Relaxed surfaces of Mo5Te7AsRe (P-1)

Miller indices refer to the conventional cell with roughly a = 7.1 Å, b = 14.2 Å, c = 7.1 Å, alpha = 90.8°, beta = 90.7°, gamma = 91.0°. A slab's termination, or an adsorbate's site, needn't be the most stable one. Unless it was free, the lattice is the bulk crystal's, which may come from another functional.

A (100) slab (4 As, 20 Mo, 4 Re and 28 Te atoms), relaxed in RPBE:
56
Lattice="7.2062 0 0 0.2293 14.4669 0 0 0 27.3395" pbc="T T F"
Te 2.936 5.57 7.249
Te 2.932 12.741 7.296
Te 1.828 9.186 7.914
As 1.648 1.975 8.119
Mo 3.73 0.599 8.25
Te 6.484 13.789 8.242
Mo 4.123 7.809 8.304
Te 6.487 6.412 8.357
Te 5.244 2.791 9.104
Te 5.458 10.071 9.185
Re 1.922 6.88 9.453
Mo 1.839 14.179 9.493
Mo 4.2 5.478 9.719
Mo 4.219 12.688 9.761
Mo 2.86 1.876 10.373
Mo 3.067 9.1 10.382
Mo 5.296 0.403 10.632
Re 5.393 7.703 10.643
Te 1.801 4.549 10.889
Te 1.866 11.764 10.907
Te 0.813 8.14 11.71
Te 0.657 0.861 11.858
Mo 3.201 6.777 11.882
Mo 3.351 13.945 11.901
As 5.602 12.696 11.959
Te 5.555 5.355 12.08
Te 4.212 1.915 12.784
Te 4.434 9.162 12.793
Te 2.741 5.684 14.547
Te 2.964 12.932 14.556
Te 1.62 9.491 15.26
Mo 3.824 0.901 15.438
As 1.574 2.15 15.381
Mo 3.975 8.069 15.458
Te 6.519 13.985 15.481
Te 6.363 6.706 15.629
Te 5.31 3.083 16.432
Te 5.374 10.297 16.451
Re 1.783 7.143 16.696
Mo 1.88 14.444 16.708
Mo 4.108 5.746 16.958
Mo 4.315 12.971 16.966
Mo 2.956 2.158 17.578
Mo 2.975 9.368 17.62
Mo 5.336 0.667 17.847
Re 5.254 7.967 17.887
Te 1.718 4.775 18.155
Te 1.931 12.055 18.235
Mo 3.053 7.037 19.035
Te 0.688 8.434 18.982
Te 0.692 1.057 19.097
Mo 3.446 14.247 19.09
As 5.528 12.871 19.221
Te 5.348 5.661 19.425
Te 4.244 2.105 20.043
Te 4.24 9.277 20.091

A (100) slab with H added as an adsorbate (4 As, 1 H, 20 Mo, 4 Re and 28 Te atoms), relaxed in RPBE with the first 28 atoms held:
57
Lattice="7.2062 0 0 0.2293 14.4669 0 0 0 27.3395" pbc="T T F"
Te 2.936 5.57 5.999
Te 2.932 12.741 6.046
Te 1.828 9.186 6.664
As 1.648 1.975 6.869
Mo 3.73 0.599 7
Te 6.484 13.789 6.992
Te 6.487 6.412 7.107
Mo 4.123 7.809 7.054
Te 5.244 2.791 7.854
Te 5.458 10.071 7.935
Re 1.922 6.88 8.203
Mo 1.839 14.179 8.243
Mo 4.2 5.478 8.469
Mo 4.219 12.688 8.511
Mo 2.86 1.876 9.123
Mo 3.067 9.1 9.132
Mo 5.296 0.403 9.382
Re 5.393 7.703 9.393
Te 1.801 4.549 9.639
Te 1.866 11.764 9.657
Te 0.813 8.14 10.46
Te 0.657 0.861 10.608
Mo 3.201 6.777 10.632
As 5.602 12.696 10.709
Mo 3.351 13.945 10.651
Te 5.555 5.355 10.83
Te 4.212 1.915 11.534
Te 4.434 9.162 11.543
Te 2.741 5.695 13.301
Te 2.933 12.919 13.303
Te 1.631 9.507 14.012
Mo 3.827 0.869 14.182
As 1.563 2.138 14.17
Mo 3.979 8.081 14.207
Te 6.494 13.958 14.263
Te 6.37 6.725 14.385
Te 5.306 3.086 15.141
Te 5.364 10.307 15.179
Re 1.79 7.156 15.451
Mo 1.884 14.405 15.457
Mo 4.112 5.759 15.71
Mo 4.251 12.974 15.739
Mo 2.985 2.208 16.324
Mo 2.976 9.379 16.375
Mo 5.28 0.694 16.602
Re 5.254 7.981 16.639
Te 1.723 4.795 16.919
Te 1.911 12.049 17.041
Te 0.687 8.435 17.737
Te 0.681 1.196 17.798
Mo 3.058 7.052 17.793
Mo 3.304 14.294 17.817
As 5.597 12.932 17.944
Te 5.347 5.666 18.176
Te 4.222 2.076 18.825
Te 4.246 9.283 18.849
H 4.349 13.215 19.021

A (100) slab with Cl added as an adsorbate (4 As, 1 Cl, 20 Mo, 4 Re and 28 Te atoms), relaxed in RPBE with the first 28 atoms held:
57
Lattice="7.2062 0 0 0.2293 14.4669 0 0 0 27.3395" pbc="T T F"
Te 2.936 5.57 5.999
Te 2.932 12.741 6.046
Te 1.828 9.186 6.664
As 1.648 1.975 6.869
Mo 3.73 0.599 7
Te 6.484 13.789 6.992
Te 6.487 6.412 7.107
Mo 4.123 7.809 7.054
Te 5.244 2.791 7.854
Te 5.458 10.071 7.935
Re 1.922 6.88 8.203
Mo 1.839 14.179 8.243
Mo 4.2 5.478 8.469
Mo 4.219 12.688 8.511
Mo 2.86 1.876 9.123
Mo 3.067 9.1 9.132
Mo 5.296 0.403 9.382
Re 5.393 7.703 9.393
Te 1.801 4.549 9.639
Te 1.866 11.764 9.657
Te 0.813 8.14 10.46
Te 0.657 0.861 10.608
Mo 3.201 6.777 10.632
As 5.602 12.696 10.709
Mo 3.351 13.945 10.651
Te 5.555 5.355 10.83
Te 4.212 1.915 11.534
Te 4.434 9.162 11.543
Te 2.677 5.66 13.283
Te 2.949 12.919 13.274
As 1.574 2.102 14.019
Te 1.551 9.451 14.01
Mo 3.775 0.873 14.167
Mo 3.901 8.04 14.208
Te 6.458 13.969 14.245
Te 6.286 6.671 14.38
Te 5.256 3.043 15.17
Te 5.303 10.251 15.227
Re 1.705 7.102 15.439
Mo 1.818 14.457 15.46
Mo 4.034 5.703 15.698
Mo 4.212 12.877 15.739
Mo 2.872 2.089 16.335
Mo 2.89 9.317 16.387
Mo 5.281 0.665 16.65
Re 5.17 7.915 16.645
Te 1.637 4.725 16.878
Te 1.818 12.021 16.858
Te 0.605 8.375 17.739
As 5.724 12.837 17.728
Mo 2.968 6.973 17.782
Te 0.682 1.038 17.869
Mo 3.409 14.129 17.904
Te 5.263 5.597 18.176
Te 4.182 2.121 18.738
Te 4.142 9.204 18.856
Cl 3.51 13.185 20.078

A (010) slab (2 As, 10 Mo, 2 Re and 14 Te atoms), relaxed in RPBE with the first 14 atoms held:
28
Lattice="7.2062 0 0 -0.13 7.2303 0 0 0 27.367" pbc="T T F"
Te 1.581 3.927 6.005
As 5.231 5.077 6.913
Te 2.658 0.424 6.995
Mo 3.91 2.956 7.023
Te 6.113 1.464 8.011
Mo 2.954 5.064 8.21
Mo 1.489 2.671 8.482
Mo 5.111 3.852 9.174
Mo 3.645 1.393 9.422
Te 0.503 5.028 9.558
Mo 2.713 3.56 10.649
Te 4.006 6.045 10.596
As 1.431 1.332 10.71
Te 5.113 2.491 11.595
Te 1.643 4.107 13.323
Te 5.424 5.334 14.048
Mo 4.07 2.974 14.24
Te 2.717 0.574 14.348
Te 6.338 1.686 15.219
Mo 3.062 5.16 15.491
Re 1.771 2.783 15.738
Re 5.276 3.993 16.425
Mo 3.989 1.638 16.667
Te 0.708 5.094 16.997
Mo 3 3.827 17.838
Te 4.329 6.221 17.829
Te 1.635 1.524 18.187
Te 5.29 2.715 18.865

A (010) slab with H added as an adsorbate (2 As, 1 H, 10 Mo, 2 Re and 14 Te atoms), relaxed in RPBE with the first 14 atoms held:
29
Lattice="7.2062 0 0 -0.13 7.2303 0 0 0 27.367" pbc="T T F"
Te 5.173 2.753 6.009
Te 1.53 1.564 6.713
Te 4.221 6.259 7.049
Mo 2.892 3.866 7.055
Te 0.609 5.137 7.917
Mo 3.886 1.669 8.216
Re 5.177 4.033 8.445
Re 1.684 2.824 9.169
Mo 2.972 5.205 9.403
Te 6.252 1.716 9.618
Te 2.632 0.613 10.568
Mo 3.997 3.015 10.623
Te 5.329 5.385 10.828
Te 1.581 4.152 11.597
Te 5.114 2.519 13.304
As 1.433 1.379 14.234
Mo 2.71 3.649 14.2
Te 4.001 6.118 14.288
Te 0.458 5.113 15.19
Mo 3.649 1.488 15.455
Mo 5.058 3.893 15.723
Mo 1.388 2.816 16.376
Mo 2.87 5.117 16.638
Te 6.057 1.558 16.976
Te 2.465 0.503 17.826
Mo 3.786 2.919 17.827
As 5.109 5.235 17.939
Te 1.546 4.039 18.877
H 4.86 3.982 19.02

A (010) slab with H added as an adsorbate (2 As, 1 H, 10 Mo, 2 Re and 14 Te atoms), relaxed in RPBE with the first 14 atoms held:
29
Lattice="7.2062 0 0 -0.13 7.2303 0 0 0 27.367" pbc="T T F"
Te 5.173 2.753 6.009
Te 1.53 1.564 6.713
Te 4.221 6.259 7.049
Mo 2.892 3.866 7.055
Te 0.609 5.137 7.917
Mo 3.886 1.669 8.216
Re 5.177 4.033 8.445
Re 1.684 2.824 9.169
Mo 2.972 5.205 9.403
Te 6.252 1.716 9.618
Te 2.632 0.613 10.568
Mo 3.997 3.015 10.623
Te 5.329 5.385 10.828
Te 1.581 4.152 11.597
Te 5.13 2.509 13.254
As 1.424 1.364 14.216
Mo 2.725 3.581 14.226
Te 4.007 6.071 14.238
Mo 3.723 1.442 15.435
Te 0.532 5.039 15.419
Mo 5.146 3.867 15.654
Mo 1.547 2.624 16.428
Mo 3.026 5.078 16.644
Te 6.173 1.395 16.779
Mo 4.044 2.845 17.751
Te 2.654 0.463 17.878
As 5.198 5.108 17.976
H 0.654 3.035 18.133
Te 1.911 4.048 18.987

A (010) slab with H added as an adsorbate (2 As, 1 H, 10 Mo, 2 Re and 14 Te atoms), relaxed in RPBE with the first 14 atoms held:
29
Lattice="7.2062 0 0 -0.13 7.2303 0 0 0 27.367" pbc="T T F"
Te 5.173 2.753 6.009
Te 1.53 1.564 6.713
Te 4.221 6.259 7.049
Mo 2.892 3.866 7.055
Te 0.609 5.137 7.917
Mo 3.886 1.669 8.216
Re 5.177 4.033 8.445
Re 1.684 2.824 9.169
Mo 2.972 5.205 9.403
Te 6.252 1.716 9.618
Te 2.632 0.613 10.568
Mo 3.997 3.015 10.623
Te 5.329 5.385 10.828
Te 1.581 4.152 11.597
Te 5.073 2.484 13.311
As 1.365 1.426 14.211
Mo 2.698 3.659 14.195
Te 3.982 6.13 14.308
Te 0.47 5.14 15.191
Mo 3.577 1.481 15.476
Mo 5.027 3.882 15.706
Mo 1.357 2.822 16.379
Mo 2.87 5.14 16.673
Te 6.005 1.525 16.951
Te 2.291 0.544 17.832
Mo 3.747 2.903 17.809
H 4.02 6.079 17.886
As 5.233 4.954 18.037
Te 1.555 4.047 18.904

A (010) slab (2 As, 10 Mo, 2 Re and 14 Te atoms), relaxed in RPBE with the first 14 atoms held:
28
Lattice="7.2062 0 0 -0.13 7.2303 0 0 0 27.367" pbc="T T F"
Te 5.173 2.753 6.009
Te 1.53 1.564 6.713
Te 4.221 6.259 7.049
Mo 2.892 3.866 7.055
Te 0.609 5.137 7.917
Mo 3.886 1.669 8.216
Re 5.177 4.033 8.445
Re 1.684 2.824 9.169
Mo 2.972 5.205 9.403
Te 6.252 1.716 9.618
Te 2.632 0.613 10.568
Mo 3.997 3.015 10.623
Te 5.329 5.385 10.828
Te 1.581 4.152 11.597
Te 5.108 2.53 13.289
As 1.445 1.358 14.201
Mo 2.692 3.61 14.21
Te 3.984 6.111 14.257
Te 0.501 5.105 15.31
Mo 3.652 1.456 15.466
Mo 5.102 3.923 15.686
Mo 1.489 2.744 16.395
Mo 2.955 5.135 16.654
Te 6.116 1.541 16.87
Mo 3.914 3.031 17.848
Te 2.66 0.497 17.892
As 5.233 5.154 17.945
Te 1.591 4.004 18.869

A (010) slab with Cl added as an adsorbate (2 As, 1 Cl, 10 Mo, 2 Re and 14 Te atoms), relaxed in RPBE with the first 14 atoms held:
29
Lattice="7.2062 0 0 -0.13 7.2303 0 0 0 27.367" pbc="T T F"
Te 5.173 2.753 6.009
Te 1.53 1.564 6.713
Te 4.221 6.259 7.049
Mo 2.892 3.866 7.055
Te 0.609 5.137 7.917
Mo 3.886 1.669 8.216
Re 5.177 4.033 8.445
Re 1.684 2.824 9.169
Mo 2.972 5.205 9.403
Te 6.252 1.716 9.618
Te 2.632 0.613 10.568
Mo 3.997 3.015 10.623
Te 5.329 5.385 10.828
Te 1.581 4.152 11.597
Te 5.083 2.514 13.279
As 1.418 1.377 14.145
Mo 2.695 3.581 14.212
Te 3.939 6.076 14.29
Te 0.503 5.073 15.271
Mo 3.602 1.425 15.479
Mo 5.144 3.859 15.73
Mo 1.499 2.68 16.423
Mo 2.918 5.12 16.733
Te 6.116 1.47 16.751
As 5.233 5.348 17.744
Te 2.632 0.508 17.922
Mo 3.954 3.015 17.926
Te 1.504 3.983 18.822
Cl 4.963 3.082 20.064
